Relaxed structures from a DFT study of CH2CH adsorbed on Al/Ir-terminated IrAl(110)

They can include metastable forms and reference structures, such as a clean host or a free molecule. Learned potentials proposed many of the starting structures, and made any amorphous part.

A slab (Al32C2H3Ir32), relaxed in rev-vdW-DF2 with the first 32 atoms held:
69
Lattice="10.4141 0 0 -3.4714 9.8185 0 0 0 22.5" pbc="T T F"
Ir 0.868 1.227 6
Al 3.471 1.227 6
Ir 6.075 1.227 6
Al 8.678 1.227 6
Al 0 3.682 6
Ir 2.603 3.682 6
Al 5.207 3.682 6
Ir 7.81 3.682 6
Ir -0.868 6.136 6
Al 1.736 6.136 6
Ir 4.339 6.136 6
Al 6.943 6.136 6
Al -1.736 8.591 6
Ir 0.868 8.591 6
Al 3.471 8.591 6
Ir 6.075 8.591 6
Al 0 0 8.126
Ir 2.603 0 8.126
Al 5.207 0 8.126
Ir 7.81 0 8.126
Ir -0.868 2.455 8.126
Al 1.736 2.455 8.126
Ir 4.339 2.455 8.126
Al 6.943 2.455 8.126
Al -1.736 4.909 8.126
Ir 0.868 4.909 8.126
Al 3.471 4.909 8.126
Ir 6.075 4.909 8.126
Ir -2.603 7.364 8.126
Al 0 7.364 8.126
Ir 2.603 7.364 8.126
Al 5.207 7.364 8.126
Ir 0.878 1.199 10.206
Ir 6.041 1.251 10.218
Ir 2.633 3.672 10.22
Ir 7.802 3.687 10.2
Ir -0.872 6.144 10.199
Ir 4.345 6.13 10.201
Ir 0.849 8.603 10.212
Ir 6.079 8.588 10.198
Al 3.456 1.223 10.289
Al 8.676 1.23 10.253
Al -0.004 3.687 10.278
Al 5.214 3.689 10.31
Al 1.736 6.139 10.254
Al 6.943 6.139 10.27
Al -1.742 8.581 10.28
Al 3.483 8.587 10.278
Ir 7.852 0.03 12.27
Ir 9.506 2.449 12.272
Ir 6.089 4.942 12.298
Ir 0.878 4.953 12.271
Ir 2.582 7.339 12.271
Ir 7.804 7.366 12.286
Ir 2.593 0.096 12.402
Ir 4.296 2.395 12.43
Al 1.63 2.522 12.417
Al 1.85 9.757 12.405
Al 6.926 2.471 12.509
Al -1.714 4.913 12.52
Al 3.48 4.908 12.514
Al -0.014 7.402 12.523
Al 5.186 7.389 12.519
Al 0.015 0.011 12.555
C 3.827 0.787 13.927
H 4.636 0.198 14.424
C 3.672 2.091 14.524
H 2.663 2.448 14.768
H 4.418 2.422 15.255

A slab (Al32C2H3Ir32), relaxed in rev-vdW-DF2 with the first 32 atoms held:
69
Lattice="10.4141 0 0 -3.4714 9.8185 0 0 0 22.5" pbc="T T F"
Ir 0.868 1.227 6
Al 3.471 1.227 6
Ir 6.075 1.227 6
Al 8.678 1.227 6
Al 0 3.682 6
Ir 2.603 3.682 6
Al 5.207 3.682 6
Ir 7.81 3.682 6
Ir -0.868 6.136 6
Al 1.736 6.136 6
Ir 4.339 6.136 6
Al 6.943 6.136 6
Al -1.736 8.591 6
Ir 0.868 8.591 6
Al 3.471 8.591 6
Ir 6.075 8.591 6
Al 0 0 8.126
Ir 2.603 0 8.126
Al 5.207 0 8.126
Ir 7.81 0 8.126
Ir -0.868 2.455 8.126
Al 1.736 2.455 8.126
Ir 4.339 2.455 8.126
Al 6.943 2.455 8.126
Al -1.736 4.909 8.126
Ir 0.868 4.909 8.126
Al 3.471 4.909 8.126
Ir 6.075 4.909 8.126
Ir -2.603 7.364 8.126
Al 0 7.364 8.126
Ir 2.603 7.364 8.126
Al 5.207 7.364 8.126
Ir 0.868 1.225 10.2
Ir 6.057 1.247 10.219
Ir 2.624 3.656 10.224
Ir 7.782 3.699 10.219
Ir -0.869 6.141 10.193
Ir 4.372 6.13 10.209
Ir 0.861 8.593 10.192
Ir 6.08 8.592 10.198
Al 3.464 1.215 10.301
Al 8.678 1.225 10.28
Al -0.003 3.679 10.258
Al 5.205 3.688 10.285
Al 1.741 6.133 10.277
Al 6.951 6.156 10.288
Al -1.739 8.592 10.26
Al 3.472 8.588 10.251
Ir -0.877 2.481 12.272
Ir 0.842 4.895 12.271
Ir -2.584 7.394 12.287
Ir 2.603 7.397 12.269
Ir -0.902 9.781 12.287
Ir 4.308 9.786 12.268
Ir 4.314 2.519 12.362
Al -1.746 4.936 12.448
Ir 5.991 4.91 12.378
Al 10.375 0.017 12.527
Al 1.707 2.431 12.513
Al 6.98 2.381 12.509
Al 3.405 4.98 12.47
Al 0.016 7.35 12.533
Al 5.215 7.368 12.537
Al 1.699 9.813 12.464
C 6.314 3.926 14.131
H 4.36 2.903 14.189
C 5.532 2.78 14.324
H 7.104 4.131 14.868
H 5.724 2.048 15.118

A slab (Al32C2H3Ir32), relaxed in rev-vdW-DF2 with the first 32 atoms held:
69
Lattice="10.4141 0 0 -3.4714 9.8185 0 0 0 22.5" pbc="T T F"
Ir 0.868 1.227 6
Al 3.471 1.227 6
Ir 6.075 1.227 6
Al 8.678 1.227 6
Al 0 3.682 6
Ir 2.603 3.682 6
Al 5.207 3.682 6
Ir 7.81 3.682 6
Ir -0.868 6.136 6
Al 1.736 6.136 6
Ir 4.339 6.136 6
Al 6.943 6.136 6
Al -1.736 8.591 6
Ir 0.868 8.591 6
Al 3.471 8.591 6
Ir 6.075 8.591 6
Al 0 0 8.126
Ir 2.603 0 8.126
Al 5.207 0 8.126
Ir 7.81 0 8.126
Ir -0.868 2.455 8.126
Al 1.736 2.455 8.126
Ir 4.339 2.455 8.126
Al 6.943 2.455 8.126
Al -1.736 4.909 8.126
Ir 0.868 4.909 8.126
Al 3.471 4.909 8.126
Ir 6.075 4.909 8.126
Ir -2.603 7.364 8.126
Al 0 7.364 8.126
Ir 2.603 7.364 8.126
Al 5.207 7.364 8.126
Ir 0.87 1.228 10.193
Ir 2.601 3.681 10.195
Al 5.215 3.679 10.237
Ir 7.824 3.671 10.19
Ir -0.853 6.127 10.191
Ir 4.319 6.137 10.208
Al -1.727 8.584 10.236
Ir 0.907 8.584 10.239
Ir 6.076 8.604 10.206
Al 3.469 1.228 10.286
Ir 6.091 1.196 10.25
Al 8.688 1.226 10.294
Al 0.008 3.675 10.261
Al 1.742 6.129 10.305
Al 6.949 6.129 10.277
Al 3.477 8.588 10.27
Ir -0.833 2.47 12.283
Ir 4.367 2.521 12.261
Ir 0.86 4.864 12.286
Ir 6.097 4.852 12.264
Ir -2.541 7.358 12.265
Ir 4.466 9.667 12.344
Ir -0.922 9.766 12.259
Al 0.047 7.334 12.44
Ir 2.767 7.309 12.391
Al 1.774 2.424 12.52
Al 6.988 2.432 12.451
Al 8.679 4.903 12.534
Al 5.348 7.255 12.486
Al 0.027 0 12.553
Al 4.999 0.14 12.611
Al 3.481 4.889 12.55
C 2.774 9.051 13.797
H 3.819 9.573 14.087
C 2.64 7.846 14.548
H 1.661 7.586 14.961
H 3.482 7.47 15.14

A slab (Al32C2H3Ir32), relaxed in rev-vdW-DF2 with the first 32 atoms held:
69
Lattice="10.4141 0 0 -3.4714 9.8185 0 0 0 22.5" pbc="T T F"
Ir 0.868 1.227 6
Al 3.471 1.227 6
Ir 6.075 1.227 6
Al 8.678 1.227 6
Al 0 3.682 6
Ir 2.603 3.682 6
Al 5.207 3.682 6
Ir 7.81 3.682 6
Ir -0.868 6.136 6
Al 1.736 6.136 6
Ir 4.339 6.136 6
Al 6.943 6.136 6
Al -1.736 8.591 6
Ir 0.868 8.591 6
Al 3.471 8.591 6
Ir 6.075 8.591 6
Al 0 0 8.126
Ir 2.603 0 8.126
Al 5.207 0 8.126
Ir 7.81 0 8.126
Ir -0.868 2.455 8.126
Al 1.736 2.455 8.126
Ir 4.339 2.455 8.126
Al 6.943 2.455 8.126
Al -1.736 4.909 8.126
Ir 0.868 4.909 8.126
Al 3.471 4.909 8.126
Ir 6.075 4.909 8.126
Ir -2.603 7.364 8.126
Al 0 7.364 8.126
Ir 2.603 7.364 8.126
Al 5.207 7.364 8.126
Ir 0.864 1.225 10.204
Ir 6.102 1.2 10.211
Ir 2.607 3.682 10.193
Ir 7.81 3.684 10.198
Ir -0.87 6.14 10.194
Ir 4.334 6.133 10.193
Ir 0.866 8.59 10.203
Ir 6.056 8.611 10.212
Al 3.476 1.225 10.271
Al 8.683 1.233 10.292
Al 0.012 3.696 10.259
Al 5.21 3.671 10.272
Al 1.732 6.135 10.266
Al 6.943 6.141 10.265
Al -1.74 8.595 10.278
Al 3.465 8.59 10.303
Ir 2.591 0.011 12.284
Ir -0.843 2.511 12.252
Ir 4.333 2.452 12.271
Ir 0.869 4.924 12.278
Ir 6.075 4.909 12.274
Ir 2.583 7.333 12.282
Ir 7.782 7.377 12.268
Ir 7.798 0.067 12.387
Al 5.189 7.34 12.414
Al 1.75 2.473 12.514
Al 6.928 2.477 12.497
Al -1.734 4.944 12.527
Al 3.465 4.889 12.535
Al -0.026 7.365 12.522
Al 1.728 9.817 12.518
Al 0.007 0.002 12.632
C 5.188 9.563 14.256
H 5.079 8.568 14.719
H 9.514 1.662 14.767
C 9.376 0.608 15.032
H 9.783 0.292 15.999

A slab (Al32C2H3Ir32), relaxed in rev-vdW-DF2 with the first 32 atoms held:
69
Lattice="10.4141 0 0 -3.4714 9.8185 0 0 0 22.5" pbc="T T F"
Ir 0.868 1.227 6
Al 3.471 1.227 6
Ir 6.075 1.227 6
Al 8.678 1.227 6
Al 0 3.682 6
Ir 2.603 3.682 6
Al 5.207 3.682 6
Ir 7.81 3.682 6
Ir -0.868 6.136 6
Al 1.736 6.136 6
Ir 4.339 6.136 6
Al 6.943 6.136 6
Al -1.736 8.591 6
Ir 0.868 8.591 6
Al 3.471 8.591 6
Ir 6.075 8.591 6
Al 0 0 8.126
Ir 2.603 0 8.126
Al 5.207 0 8.126
Ir 7.81 0 8.126
Ir -0.868 2.455 8.126
Al 1.736 2.455 8.126
Ir 4.339 2.455 8.126
Al 6.943 2.455 8.126
Al -1.736 4.909 8.126
Ir 0.868 4.909 8.126
Al 3.471 4.909 8.126
Ir 6.075 4.909 8.126
Ir -2.603 7.364 8.126
Al 0 7.364 8.126
Ir 2.603 7.364 8.126
Al 5.207 7.364 8.126
Ir 0.893 1.216 10.212
Ir 6.077 1.228 10.198
Ir 2.603 3.677 10.204
Ir 7.815 3.682 10.194
Ir -0.869 6.135 10.203
Ir 4.338 6.14 10.193
Ir 0.833 8.608 10.211
Ir 6.073 8.585 10.193
Al 3.475 1.233 10.292
Al 8.682 1.229 10.265
Al 0.005 3.679 10.278
Al 5.217 3.698 10.258
Al 1.732 6.14 10.271
Al 6.943 6.132 10.266
Al -1.735 8.585 10.303
Al 3.46 8.591 10.272
Ir 7.81 0 12.274
Ir -0.846 2.432 12.268
Ir 4.384 2.497 12.252
Ir 0.883 4.901 12.284
Ir 6.088 4.915 12.279
Ir 7.788 7.335 12.282
Ir 2.603 7.357 12.271
Ir 2.671 0.01 12.387
Al 6.926 9.793 12.413
Al 6.975 2.467 12.527
Al -1.726 4.886 12.522
Al 3.484 4.929 12.513
Al 0.001 7.356 12.518
Al 5.191 7.351 12.535
Al 1.762 9.812 12.497
Al 1.735 2.463 12.632
C 2.077 0.72 14.254
H 1.176 0.284 14.717
H 3.594 2.172 14.763
C 2.646 1.688 15.027
H 2.208 1.971 15.99
